Relaxed structures: Pbam Ca2SnO4(010) on P42/mnm SnO2(101)

3 cells of Ca2SnO4(010) on 2 of SnO2(101), with [100] along [10-1]; the film is strained by −0.3% and −3.1% in the plane and +1.8% along its normal. The learned potential PET-MAD placed the film on the substrate, for up to three pairs of terminations. DFT then relaxed up to 6 Å on each side of the interface, with the rest of the substrate held and the rest of the film rigid, and the same atoms of each slab alone.

The interface (24 Ca, 104 O and 40 Sn atoms), relaxed in r2SCAN+rVV10:
168
Lattice="0 5.7317 0 -9.5039 0 0 0 0 51.2" pbc="T T F"
O -8.627 0.989 6.809
O -3.876 0.989 6.809
O -8.009 3.851 6.808
O -3.257 3.851 6.808
Sn -7.309 2.227 7.681
Sn -2.557 2.227 7.681
Sn -9.322 5.092 7.682
Sn -4.57 5.092 7.682
O -6.218 0.513 8.38
O -1.466 0.513 8.38
O -5.663 3.379 8.382
O -0.911 3.379 8.382
O -8.049 2.027 9.563
O -3.297 2.027 9.563
O -8.584 4.892 9.564
O -3.832 4.892 9.564
Sn -7.097 0.357 10.289
Sn -2.345 0.357 10.289
Sn -4.784 3.222 10.289
Sn -0.032 3.222 10.289
O -5.679 1.568 11.11
O -0.927 1.568 11.11
O -6.204 4.433 11.108
O -1.452 4.433 11.108
O -8.052 0.232 12.137
O -3.3 0.232 12.137
O -8.58 3.098 12.137
O -3.828 3.098 12.137
Sn -4.752 1.436 12.949
Sn 0 1.436 12.949
Sn -7.128 4.302 12.949
Sn -2.376 4.302 12.949
O -6.204 2.64 13.761
O -1.452 2.64 13.761
O -5.676 5.506 13.761
O -0.923 5.506 13.761
O -8.58 1.306 14.794
O -3.828 1.306 14.794
O -8.052 4.172 14.794
O -3.3 4.172 14.794
Sn -7.128 2.51 15.606
Sn -2.376 2.51 15.606
Sn -4.752 5.376 15.606
Sn 0 5.376 15.606
O -6.204 0.848 16.418
O -1.452 0.848 16.418
O -5.676 3.714 16.418
O -0.923 3.714 16.418
O -8.052 2.38 17.451
O -3.3 2.38 17.451
O -8.58 5.246 17.451
O -3.828 5.246 17.451
Sn -7.128 0.718 18.263
Sn -2.376 0.718 18.263
Sn -4.752 3.584 18.263
Sn 0 3.584 18.263
O -5.676 1.922 19.075
O -0.923 1.922 19.075
O -6.204 4.788 19.075
O -1.452 4.788 19.075
O -8.044 0.563 20.104
O -3.278 0.603 20.13
O -8.576 3.467 20.107
O -3.833 3.487 20.11
Sn -9.475 1.818 20.884
Sn -4.704 1.848 20.93
Sn -7.101 4.604 20.91
Sn -2.386 4.635 20.954
O -5.639 0.144 21.553
O -0.901 0.131 21.59
O -1.485 2.935 21.727
O -6.154 2.992 21.803
O -8.512 1.668 22.712
O -7.869 4.568 22.83
O -3.771 1.625 22.872
O -3.244 4.526 22.869
Sn -9.477 5.685 23.326
Sn -4.909 5.681 23.364
Sn -2.19 2.746 23.717
Sn -7.087 2.776 23.786
O -0.734 4.084 24.134
O -6.231 1.053 24.431
O -5.541 4.122 24.385
O -1.116 1.094 24.498
O -8.135 3.006 25.575
O -2.462 2.97 25.759
Ca -3.922 4.583 26.217
Ca -6.838 4.783 26.181
Ca -0.682 4.562 26.268
Ca -0.63 1.777 26.685
O -5.364 3.151 26.78
O -8.588 0.208 27.163
O -2.211 0.191 27.231
O -5.341 0.279 27.344
Ca -6.966 1.964 27.418
Ca -3.775 1.923 27.53
O -0.621 3.829 28.527
O -7.047 3.917 28.722
O -3.713 3.899 28.76
Sn -8.569 5.216 29.147
Sn -5.381 5.167 29.171
Sn -2.192 5.21 29.174
O -0.623 0.738 29.628
O -6.983 0.782 29.62
O -3.782 0.768 29.679
Ca -6.979 2.716 30.929
Ca -0.623 2.694 30.858
Ca -3.783 2.721 30.959
O -8.576 4.41 31.027
O -5.387 4.405 31.043
O -2.174 4.404 31.045
O -8.547 1.548 32.172
O -5.379 1.548 32.172
O -2.211 1.548 32.172
Ca -6.963 5.578 32.282
Ca -3.795 5.578 32.282
Ca -0.627 5.578 32.282
O -6.963 3.644 33.591
O -3.795 3.644 33.591
O -0.627 3.644 33.591
Sn -8.547 2.323 34.06
Sn -5.379 2.323 34.06
Sn -2.211 2.323 34.06
O -6.963 1.002 34.529
O -3.795 1.002 34.529
O -0.627 1.002 34.529
Ca -6.963 4.8 35.839
Ca -3.795 4.8 35.839
Ca -0.627 4.8 35.839
O -8.547 3.098 35.949
O -5.379 3.098 35.949
O -2.211 3.098 35.949
O -8.547 0.232 37.097
O -5.379 0.232 37.097
O -2.211 0.232 37.097
Ca -6.963 1.934 37.207
Ca -3.795 1.934 37.207
Ca -0.627 1.934 37.207
O -6.963 3.868 38.516
O -3.795 3.868 38.516
O -0.627 3.868 38.516
Sn -8.547 5.189 38.985
Sn -5.379 5.189 38.985
Sn -2.211 5.189 38.985
O -6.963 0.781 39.416
O -3.795 0.781 39.416
O -0.627 0.781 39.416
Ca -6.964 2.717 40.688
Ca -3.796 2.717 40.688
Ca -0.628 2.717 40.688
O -8.549 4.423 40.879
O -5.381 4.423 40.879
O -2.213 4.423 40.879
O -8.549 1.54 41.927
O -5.381 1.54 41.927
O -2.213 1.54 41.927
Ca -6.963 5.58 42.19
Ca -3.795 5.58 42.19
Ca -0.627 5.58 42.19
O -6.962 3.665 43.434
O -3.794 3.665 43.434
O -0.626 3.665 43.434
Sn -8.547 2.354 43.768
Sn -5.379 2.354 43.768
Sn -2.211 2.354 43.768
O -6.963 1.213 44.386
O -3.795 1.213 44.386
O -0.627 1.213 44.386

The strained slab of Pbam Ca2SnO4(010) alone (24 Ca, 48 O and 12 Sn atoms), relaxed in r2SCAN+rVV10:
84
Lattice="0 5.7317 0 -9.5039 0 0 0 0 32" pbc="T T F"
O -8.531 3.055 6.908
O -5.363 3.055 6.908
O -2.196 3.055 6.908
Ca -6.947 4.551 6.924
Ca -3.779 4.551 6.924
Ca -0.611 4.551 6.925
O -8.531 0.202 7.933
O -5.363 0.202 7.933
O -2.196 0.202 7.933
Ca -6.947 1.921 8.081
Ca -3.78 1.921 8.081
Ca -0.612 1.921 8.081
O -6.948 3.901 9.406
O -3.78 3.901 9.406
O -0.612 3.901 9.406
Sn -8.532 5.22 9.859
Sn -5.364 5.22 9.859
Sn -2.196 5.22 9.859
O -6.947 0.809 10.315
O -3.779 0.809 10.315
O -0.612 0.809 10.315
Ca -6.948 2.754 11.627
Ca -3.78 2.754 11.627
Ca -0.612 2.754 11.627
O -8.532 4.457 11.745
O -5.364 4.457 11.745
O -2.196 4.457 11.745
O -8.532 1.592 12.876
O -5.364 1.592 12.876
O -2.196 1.592 12.876
Ca -6.948 5.622 12.986
Ca -3.78 5.622 12.986
Ca -0.612 5.622 12.986
O -6.948 3.688 14.295
O -3.78 3.688 14.295
O -0.612 3.688 14.295
Sn -8.532 2.367 14.764
Sn -5.364 2.367 14.764
Sn -2.196 2.367 14.764
O -6.948 1.046 15.233
O -3.78 1.046 15.233
O -0.612 1.046 15.233
Ca -6.948 4.844 16.543
Ca -3.78 4.844 16.543
Ca -0.612 4.844 16.543
O -8.532 3.142 16.653
O -5.364 3.142 16.653
O -2.196 3.142 16.653
O -8.532 0.276 17.801
O -5.364 0.276 17.801
O -2.196 0.276 17.801
Ca -6.948 1.978 17.911
Ca -3.78 1.978 17.911
Ca -0.612 1.978 17.911
O -6.948 3.912 19.22
O -3.78 3.912 19.22
O -0.612 3.912 19.22
Sn -8.532 5.233 19.689
Sn -5.364 5.233 19.689
Sn -2.196 5.233 19.689
O -6.948 0.825 20.12
O -3.78 0.825 20.12
O -0.612 0.825 20.12
Ca -6.949 2.761 21.392
Ca -3.781 2.761 21.392
Ca -0.613 2.761 21.392
O -8.534 4.467 21.583
O -5.366 4.467 21.583
O -2.198 4.467 21.583
O -8.534 1.584 22.631
O -5.365 1.584 22.631
O -2.197 1.584 22.631
Ca -6.948 5.624 22.895
Ca -3.78 5.624 22.895
Ca -0.612 5.624 22.895
O -6.947 3.709 24.139
O -3.779 3.709 24.139
O -0.611 3.709 24.139
Sn -8.532 2.398 24.472
Sn -5.364 2.398 24.472
Sn -2.196 2.398 24.472
O -6.948 1.257 25.09
O -3.78 1.257 25.09
O -0.612 1.257 25.09

The interface (24 Ca, 104 O and 40 Sn atoms), relaxed in r2SCAN+rVV10:
168
Lattice="0 5.7317 0 -9.5039 0 0 0 0 50.4" pbc="T T F"
O -8.627 0.989 6.581
O -3.876 0.989 6.581
O -8.009 3.851 6.579
O -3.257 3.851 6.579
Sn -7.309 2.227 7.453
Sn -2.557 2.227 7.453
Sn -9.322 5.092 7.453
Sn -4.57 5.092 7.453
O -6.218 0.513 8.151
O -1.466 0.513 8.151
O -5.663 3.379 8.154
O -0.911 3.379 8.154
O -8.049 2.027 9.334
O -3.297 2.027 9.334
O -8.584 4.892 9.335
O -3.832 4.892 9.335
Sn -7.097 0.357 10.06
Sn -2.345 0.357 10.06
Sn -4.784 3.222 10.061
Sn -0.032 3.222 10.061
O -5.679 1.568 10.881
O -0.927 1.568 10.881
O -6.204 4.433 10.879
O -1.452 4.433 10.879
O -8.052 0.232 11.908
O -3.3 0.232 11.908
O -8.58 3.098 11.908
O -3.828 3.098 11.908
Sn -4.752 1.436 12.72
Sn 0 1.436 12.72
Sn -7.128 4.302 12.72
Sn -2.376 4.302 12.72
O -6.204 2.64 13.533
O -1.452 2.64 13.533
O -5.676 5.506 13.533
O -0.923 5.506 13.533
O -8.58 1.306 14.565
O -3.828 1.306 14.565
O -8.052 4.172 14.565
O -3.3 4.172 14.565
Sn -7.128 2.51 15.378
Sn -2.376 2.51 15.378
Sn -4.752 5.376 15.378
Sn 0 5.376 15.378
O -6.204 0.848 16.19
O -1.452 0.848 16.19
O -5.676 3.714 16.19
O -0.923 3.714 16.19
O -8.052 2.38 17.223
O -3.3 2.38 17.223
O -8.58 5.246 17.223
O -3.828 5.246 17.223
Sn -7.128 0.718 18.035
Sn -2.376 0.718 18.035
Sn -4.752 3.584 18.035
Sn 0 3.584 18.035
O -5.676 1.922 18.847
O -0.923 1.922 18.847
O -6.204 4.788 18.847
O -1.452 4.788 18.847
O -8.042 0.601 19.895
O -3.302 0.586 19.861
O -3.819 3.43 19.863
O -8.582 3.466 19.902
Sn -9.48 1.778 20.707
Sn -4.774 1.757 20.651
Sn -7.158 4.687 20.734
Sn -2.39 4.679 20.673
O -6.231 2.998 21.403
O -1.422 3.014 21.402
O -5.688 0.117 21.508
O -0.9 0.12 21.518
O -3.857 1.633 22.466
O -3.357 4.472 22.474
O -8.604 1.669 22.643
O -8.079 4.491 22.733
Sn -2.36 2.747 23.142
Sn -6.947 2.764 23.253
Sn -4.715 0 23.422
Sn -0.138 0.039 23.483
O -1.626 1.239 24.101
O -6.083 1.269 24.1
O -5.546 3.986 24.119
O -1.267 4.091 24.13
O -3.722 5.569 25.339
O -9.499 5.691 25.581
Sn -1.921 4.474 26.008
O -6.735 5.558 26.026
Sn -5.173 4.271 26.172
O -3.451 3.135 26.398
Sn -8.233 4.357 26.466
O -6.737 2.986 26.678
O -0.385 3.243 26.73
Ca -3.553 1.236 27.701
Ca -0.331 1.246 27.807
O -1.961 5.333 27.817
Ca -6.67 1.101 27.946
O -5.009 5.141 28.035
O -8.325 5.227 28.258
O -5.062 2.335 29.129
O -1.955 2.331 29.115
O -8.283 2.364 29.155
Ca -6.654 4.02 29.343
Ca -3.485 4.074 29.272
Ca -0.404 4.055 29.307
O -3.509 0.234 30.599
O -0.371 0.25 30.595
O -6.673 0.261 30.571
Sn -8.27 1.572 31.025
Sn -5.102 1.572 31.025
Sn -1.934 1.572 31.025
O -6.686 2.893 31.495
O -3.518 2.893 31.495
O -0.35 2.893 31.495
Ca -6.686 4.827 32.804
Ca -3.518 4.827 32.804
Ca -0.35 4.827 32.804
O -8.27 0.797 32.914
O -5.102 0.797 32.914
O -1.934 0.797 32.914
O -8.27 3.663 34.062
O -5.102 3.663 34.062
O -1.934 3.663 34.062
Ca -6.686 1.961 34.172
Ca -3.518 1.961 34.172
Ca -0.35 1.961 34.172
O -6.686 0.028 35.481
O -3.518 0.028 35.481
O -0.35 0.028 35.481
Sn -8.27 4.438 35.95
Sn -5.102 4.438 35.95
Sn -1.934 4.438 35.95
O -6.686 3.116 36.419
O -3.518 3.116 36.419
O -0.35 3.116 36.419
Ca -6.686 1.183 37.729
Ca -3.518 1.183 37.729
Ca -0.35 1.183 37.729
O -8.27 5.213 37.839
O -5.102 5.213 37.839
O -1.934 5.213 37.839
O -8.27 2.347 38.987
O -5.102 2.347 38.987
O -1.934 2.347 38.987
Ca -6.686 4.049 39.097
Ca -3.518 4.049 39.097
Ca -0.35 4.049 39.097
O -6.686 0.264 40.401
O -3.518 0.264 40.401
O -0.35 0.264 40.401
Sn -8.27 1.584 40.871
Sn -5.102 1.584 40.871
Sn -1.934 1.584 40.871
O -6.687 2.905 41.307
O -3.519 2.905 41.307
O -0.351 2.905 41.307
Ca -6.685 4.876 42.643
Ca -3.517 4.876 42.643
Ca -0.349 4.876 42.643
O -8.27 0.865 42.788
O -5.102 0.865 42.788
O -1.935 0.865 42.788
Ca -6.685 2.248 43.82
Ca -3.517 2.248 43.82
Ca -0.349 2.248 43.82
O -8.27 3.74 43.816
O -5.102 3.74 43.816
O -1.934 3.74 43.816

The strained slab of Pbam Ca2SnO4(010) alone (24 Ca, 48 O and 12 Sn atoms), relaxed in r2SCAN+rVV10:
84
Lattice="0 5.7317 0 -9.5039 0 0 0 0 32" pbc="T T F"
O -6.695 5.537 6.912
O -3.527 5.537 6.912
O -0.359 5.537 6.911
Sn -8.28 4.393 7.508
Sn -5.112 4.393 7.508
Sn -1.944 4.393 7.508
O -6.695 3.086 7.857
O -3.527 3.086 7.857
O -0.359 3.086 7.858
Ca -6.695 1.168 9.097
Ca -3.528 1.168 9.097
Ca -0.36 1.168 9.098
O -8.28 5.204 9.35
O -5.112 5.204 9.35
O -1.944 5.204 9.35
O -8.28 2.322 10.407
O -5.112 2.322 10.406
O -1.944 2.322 10.407
Ca -6.696 4.03 10.589
Ca -3.528 4.03 10.588
Ca -0.36 4.03 10.588
O -6.695 0.231 11.867
O -3.528 0.231 11.867
O -0.36 0.231 11.866
Sn -8.28 1.554 12.301
Sn -5.112 1.554 12.301
Sn -1.943 1.554 12.301
O -6.695 2.876 12.77
O -3.528 2.876 12.77
O -0.36 2.876 12.77
Ca -6.695 4.809 14.079
Ca -3.527 4.809 14.079
Ca -0.359 4.809 14.079
O -8.28 0.779 14.189
O -5.112 0.779 14.189
O -1.944 0.779 14.189
O -8.279 3.645 15.337
O -5.111 3.645 15.337
O -1.943 3.645 15.337
Ca -6.695 1.943 15.447
Ca -3.527 1.943 15.447
Ca -0.359 1.943 15.447
O -6.695 0.01 16.756
O -3.527 0.01 16.756
O -0.359 0.01 16.756
Sn -8.279 4.42 17.226
Sn -5.111 4.42 17.226
Sn -1.943 4.42 17.226
O -6.695 3.099 17.695
O -3.527 3.099 17.695
O -0.359 3.099 17.695
Ca -6.695 1.165 19.004
Ca -3.527 1.165 19.004
Ca -0.36 1.165 19.004
O -8.28 5.195 19.114
O -5.112 5.195 19.114
O -1.944 5.195 19.114
O -8.28 2.329 20.262
O -5.112 2.329 20.262
O -1.944 2.329 20.262
Ca -6.695 4.031 20.372
Ca -3.527 4.031 20.372
Ca -0.36 4.031 20.372
O -6.696 0.246 21.676
O -3.528 0.246 21.676
O -0.36 0.246 21.676
Sn -8.28 1.566 22.146
Sn -5.112 1.566 22.146
Sn -1.944 1.566 22.146
O -6.696 2.887 22.582
O -3.528 2.887 22.582
O -0.36 2.887 22.582
Ca -6.695 4.858 23.919
Ca -3.527 4.858 23.919
Ca -0.359 4.858 23.919
O -8.28 0.847 24.064
O -5.112 0.847 24.064
O -1.944 0.847 24.064
Ca -6.695 2.23 25.096
Ca -3.527 2.23 25.096
Ca -0.359 2.23 25.096
O -8.28 3.722 25.092
O -5.112 3.722 25.092
O -1.943 3.722 25.092

The interface (24 Ca, 104 O and 40 Sn atoms), relaxed in r2SCAN+rVV10:
168
Lattice="0 5.7317 0 -9.5039 0 0 0 0 51.2" pbc="T T F"
O -8.627 0.989 6.82
O -3.876 0.989 6.82
O -8.009 3.851 6.819
O -3.257 3.851 6.819
Sn -7.309 2.227 7.693
Sn -2.557 2.227 7.693
Sn -9.322 5.092 7.693
Sn -4.57 5.092 7.693
O -6.218 0.513 8.391
O -1.466 0.513 8.391
O -5.663 3.379 8.393
O -0.911 3.379 8.393
O -8.049 2.027 9.574
O -3.297 2.027 9.574
O -8.584 4.892 9.575
O -3.832 4.892 9.575
Sn -7.097 0.357 10.3
Sn -2.345 0.357 10.3
Sn -4.784 3.222 10.3
Sn -0.032 3.222 10.3
O -5.679 1.568 11.121
O -0.927 1.568 11.121
O -6.204 4.433 11.119
O -1.452 4.433 11.119
O -8.052 0.232 12.148
O -3.3 0.232 12.148
O -8.58 3.098 12.148
O -3.828 3.098 12.148
Sn -4.752 1.436 12.96
Sn 0 1.436 12.96
Sn -7.128 4.302 12.96
Sn -2.376 4.302 12.96
O -6.204 2.64 13.772
O -1.452 2.64 13.772
O -5.676 5.506 13.772
O -0.923 5.506 13.772
O -8.58 1.306 14.805
O -3.828 1.306 14.805
O -8.052 4.172 14.805
O -3.3 4.172 14.805
Sn -7.128 2.51 15.617
Sn -2.376 2.51 15.617
Sn -4.752 5.376 15.617
Sn 0 5.376 15.617
O -6.204 0.848 16.429
O -1.452 0.848 16.429
O -5.676 3.714 16.429
O -0.923 3.714 16.429
O -8.052 2.38 17.462
O -3.3 2.38 17.462
O -8.58 5.246 17.462
O -3.828 5.246 17.462
Sn -7.128 0.718 18.274
Sn -2.376 0.718 18.274
Sn -4.752 3.584 18.274
Sn 0 3.584 18.274
O -5.676 1.922 19.086
O -0.923 1.922 19.086
O -6.204 4.788 19.086
O -1.452 4.788 19.086
O -8.025 0.591 20.14
O -3.285 0.608 20.137
O -8.576 3.465 20.116
O -3.848 3.47 20.126
Sn -9.473 1.827 20.927
Sn -7.101 4.611 20.908
Sn -2.409 4.629 20.927
Sn -4.723 1.833 20.969
O -5.578 0.074 21.548
O -0.908 0.105 21.54
O -1.478 2.971 21.733
O -6.178 2.998 21.805
O -7.926 4.561 22.793
O -3.8 1.636 22.915
O -8.653 1.669 22.851
O -3.225 4.507 22.89
Sn -0.094 5.588 23.308
Sn -4.904 5.619 23.393
Sn -2.17 2.837 23.727
Sn -7.073 2.915 23.803
O -6.309 1.105 24.15
O -1.48 0.965 24.313
O -0.621 3.993 24.259
O -5.662 4.211 24.515
O -7.927 2.697 25.762
O -2.053 2.786 25.95
Ca -0.207 1.419 26.091
Ca -6.548 0.9 26.33
Ca -3.211 0.943 26.267
O -4.88 2.203 26.317
O -0.151 5.005 27.317
O -6.453 4.778 27.516
O -3.445 4.852 27.492
Sn -8.087 3.604 27.779
Sn -1.796 3.651 27.796
Sn -4.926 3.379 27.897
O -0.192 2.326 28.15
O -6.679 2.176 28.4
O -3.198 2.218 28.464
Ca -0.175 0.337 29.578
Ca -6.521 0.217 29.704
Ca -3.361 0.242 29.698
O -8.152 4.321 29.707
O -1.72 4.357 29.708
O -4.938 4.219 29.769
O -8.125 1.438 30.89
O -4.941 1.426 30.886
O -1.741 1.442 30.892
Ca -6.545 3.114 30.979
Ca -3.327 3.117 30.97
Ca -0.184 3.182 31.004
O -6.52 5.076 32.3
O -3.352 5.076 32.3
O -0.184 5.076 32.3
Sn -8.104 0.665 32.77
Sn -4.936 0.665 32.77
Sn -1.768 0.665 32.77
O -6.52 1.987 33.239
O -3.352 1.987 33.239
O -0.184 1.987 33.239
Ca -6.52 3.92 34.548
Ca -3.352 3.92 34.548
Ca -0.184 3.92 34.548
O -8.104 5.622 34.658
O -4.936 5.622 34.658
O -1.768 5.622 34.658
O -8.104 2.757 35.806
O -4.936 2.757 35.806
O -1.768 2.757 35.806
Ca -6.519 1.055 35.916
Ca -3.351 1.055 35.916
Ca -0.183 1.055 35.916
O -6.52 4.853 37.225
O -3.352 4.853 37.225
O -0.184 4.853 37.225
Sn -8.104 3.531 37.694
Sn -4.936 3.531 37.694
Sn -1.768 3.531 37.694
O -6.52 2.21 38.163
O -3.352 2.21 38.163
O -0.184 2.21 38.163
Ca -6.52 0.276 39.473
Ca -3.352 0.276 39.473
Ca -0.184 0.276 39.473
O -8.105 4.309 39.566
O -4.937 4.309 39.566
O -1.769 4.309 39.566
O -8.104 1.451 40.728
O -4.936 1.451 40.728
O -1.768 1.451 40.728
Ca -6.519 3.137 40.794
Ca -3.351 3.137 40.794
Ca -0.183 3.137 40.794
O -6.521 5.114 42.056
O -3.353 5.114 42.056
O -0.185 5.114 42.056
Sn -8.104 0.69 42.625
Sn -4.936 0.69 42.625
Sn -1.768 0.69 42.625
O -6.52 2.041 43.049
O -3.353 2.041 43.049
O -0.184 2.041 43.049
Ca -6.523 4.033 44.157
Ca -3.355 4.033 44.157
Ca -0.187 4.033 44.157
O -8.107 5.428 44.387
O -4.939 5.428 44.387
O -1.771 5.428 44.387

The strained slab of Pbam Ca2SnO4(010) alone (24 Ca, 48 O and 12 Sn atoms), relaxed in r2SCAN+rVV10:
84
Lattice="0 5.7317 0 -9.5039 0 0 0 0 32" pbc="T T F"
O -8.1 2.524 6.833
O -4.932 2.524 6.833
O -1.764 2.524 6.833
Ca -6.516 1.13 7.077
Ca -3.348 1.13 7.077
Ca -0.18 1.13 7.077
O -6.516 4.863 8.166
O -3.348 4.863 8.166
O -0.18 4.863 8.166
Sn -8.1 3.519 8.593
Sn -4.932 3.519 8.593
Sn -1.764 3.519 8.593
O -6.516 2.21 9.165
O -3.348 2.21 9.165
O -0.18 2.21 9.165
Ca -6.515 0.239 10.444
Ca -3.347 0.239 10.444
Ca -0.179 0.239 10.444
O -8.099 4.284 10.491
O -4.931 4.284 10.491
O -1.763 4.284 10.491
O -8.099 1.413 11.662
O -4.931 1.413 11.662
O -1.763 1.413 11.662
Ca -6.516 3.111 11.745
Ca -3.347 3.111 11.745
Ca -0.179 3.111 11.745
O -6.516 5.051 13.07
O -3.347 5.051 13.07
O -0.18 5.051 13.07
Sn -8.099 0.641 13.539
Sn -4.931 0.641 13.539
Sn -1.763 0.641 13.539
O -6.516 1.962 14.008
O -3.347 1.962 14.008
O -0.179 1.962 14.008
Ca -6.515 3.896 15.317
Ca -3.347 3.896 15.317
Ca -0.179 3.896 15.317
O -8.1 5.598 15.427
O -4.931 5.598 15.427
O -1.763 5.598 15.427
O -8.099 2.732 16.575
O -4.931 2.732 16.575
O -1.763 2.732 16.575
Ca -6.515 1.03 16.685
Ca -3.347 1.03 16.685
Ca -0.179 1.03 16.685
O -6.515 4.828 17.994
O -3.347 4.828 17.994
O -0.179 4.828 17.994
Sn -8.099 3.506 18.463
Sn -4.931 3.506 18.463
Sn -1.763 3.506 18.463
O -6.515 2.185 18.933
O -3.347 2.185 18.933
O -0.179 2.185 18.933
Ca -6.515 0.252 20.242
Ca -3.347 0.252 20.242
Ca -0.179 0.252 20.242
O -8.101 4.285 20.335
O -4.933 4.285 20.335
O -1.765 4.285 20.335
O -8.099 1.426 21.497
O -4.931 1.426 21.497
O -1.763 1.426 21.497
Ca -6.514 3.112 21.563
Ca -3.346 3.112 21.563
Ca -0.178 3.112 21.563
O -6.516 5.089 22.825
O -3.349 5.089 22.825
O -0.181 5.089 22.825
Sn -8.1 0.665 23.394
Sn -4.932 0.665 23.394
Sn -1.764 0.665 23.394
O -6.516 2.016 23.818
O -3.348 2.016 23.818
O -0.18 2.016 23.818
Ca -6.518 4.008 24.926
Ca -3.35 4.008 24.926
Ca -0.182 4.008 24.926
O -8.103 5.404 25.156
O -4.935 5.404 25.156
O -1.767 5.404 25.156
